Relaxed crystal structures

K3Rh2 (P4/nmm), relaxed in r2SCAN:
{"group": "P4/nmm", "origin": 2, "cell": {"a": 4.629, "c": 20.006}, "sites": [["K", "2c", 0.25, 0.25, 0.119], ["K", "2c", 0.25, 0.25, 0.4094], ["K", "2c", 0.25, 0.25, 0.7647], ["Rh", "2a", 0.75, 0.25, 0], ["Rh", "2c", 0.25, 0.25, 0.9578]]}

K3Rh2 (P3), relaxed in r2SCAN:
{"group": "P3", "cell": {"a": 4.651, "c": 199.037}, "sites": [["Rh", "3d", 0.3303, -0.0031, 0], ["Rh", "3d", 0.6667, 0.0009, 0.0109], ["Rh", "1a", 0, 0, 0.0218], ["Rh", "1b", "1/3", "2/3", 0.0218], ["Rh", "1c", "2/3", "1/3", 0.0218], ["Rh", "3d", 0.3334, 0.0001, 0.0329], ["Rh", "3d", 0.6667, 0.0001, 0.0439], ["Rh", "1a", 0, 0, 0.055], ["Rh", "1b", "1/3", "2/3", 0.0549], ["Rh", "1c", "2/3", "1/3", 0.0549], ["Rh", "3d", 0.3335, 0.0001, 0.066], ["Rh", "3d", 0.6667, 0.0001, 0.077], ["Rh", "1a", 0, 0, 0.0881], ["Rh", "1b", "1/3", "2/3", 0.088], ["Rh", "1c", "2/3", "1/3", 0.088], ["Rh", "3d", 0.3389, 0, 0.0988], ["K", "1a", 0, 0, 0.1131], ["K", "1b", "1/3", "2/3", 0.1343], ["K", "1c", "2/3", "1/3", 0.1541], ["K", "1a", 0, 0, 0.1738], ["K", "1b", "1/3", "2/3", 0.1936], ["K", "1c", "2/3", "1/3", 0.2134], ["K", "1a", 0, 0, 0.2331], ["K", "1b", "1/3", "2/3", 0.2529], ["K", "1c", "2/3", "1/3", 0.2727], ["K", "1a", 0, 0, 0.2924], ["K", "1b", "1/3", "2/3", 0.3122], ["K", "1c", "2/3", "1/3", 0.332], ["K", "1a", 0, 0, 0.3518], ["K", "1b", "1/3", "2/3", 0.3715], ["K", "1c", "2/3", "1/3", 0.3913], ["K", "1a", 0, 0, 0.411], ["K", "1b", "1/3", "2/3", 0.4308], ["K", "1c", "2/3", "1/3", 0.4506], ["K", "1a", 0, 0, 0.4703], ["K", "1b", "1/3", "2/3", 0.4901], ["K", "1c", "2/3", "1/3", 0.5099], ["K", "1a", 0, 0, 0.5296], ["K", "1b", "1/3", "2/3", 0.5494], ["K", "1c", "2/3", "1/3", 0.5691], ["K", "1a", 0, 0, 0.5889], ["K", "1b", "1/3", "2/3", 0.6087], ["K", "1c", "2/3", "1/3", 0.6284], ["K", "1a", 0, 0, 0.6482], ["K", "1b", "1/3", "2/3", 0.6679], ["K", "1c", "2/3", "1/3", 0.6877], ["K", "1a", 0, 0, 0.7075], ["K", "1b", "1/3", "2/3", 0.7272], ["K", "1c", "2/3", "1/3", 0.747], ["K", "1a", 0, 0, 0.7668], ["K", "1b", "1/3", "2/3", 0.7865], ["K", "1c", "2/3", "1/3", 0.8063], ["K", "1a", 0, 0, 0.8261], ["K", "1b", "1/3", "2/3", 0.8459], ["K", "1c", "2/3", "1/3", 0.8656], ["K", "1a", 0, 0, 0.8854], ["K", "1b", "1/3", "2/3", 0.9052], ["K", "1c", "2/3", "1/3", 0.925], ["K", "1a", 0, 0, 0.9447], ["K", "1b", "1/3", "2/3", 0.9644], ["K", "1c", "2/3", "1/3", 0.9856]]}

K3Rh2 (P-1), relaxed in r2SCAN:
{"group": "P-1", "cell": {"a": 4.625, "b": 4.625, "c": 80.201, "alpha": 90.6, "beta": 90.6, "gamma": 119.99}, "sites": [["K", "2i", 0.0254, 0.0254, 0.0742], ["K", "2i", 0.0931, 0.0944, 0.2719], ["K", "2i", 0.1468, 0.1472, 0.4237], ["K", "2i", 0.2054, 0.5376, 0.629], ["K", "2i", 0.2741, 0.6072, 0.827], ["K", "2i", 0.3249, 0.6582, 0.9753], ["K", "2i", 0.3757, 0.7091, 0.1236], ["K", "2i", 0.4096, 0.7436, 0.2226], ["K", "2i", 0.4437, 0.7785, 0.3215], ["Rh", "2i", 0.1516, 0.8137, 0.4592], ["Rh", "2i", 0.1615, 0.1615, 0.4862], ["Rh", "2i", 0.1715, 0.5048, 0.5136], ["Rh", "2i", 0.1863, 0.8484, 0.5408], ["Rh", "2i", 0.4904, 0.4904, 0.4593], ["Rh", "2i", 0.4952, 0.8285, 0.4864]]}
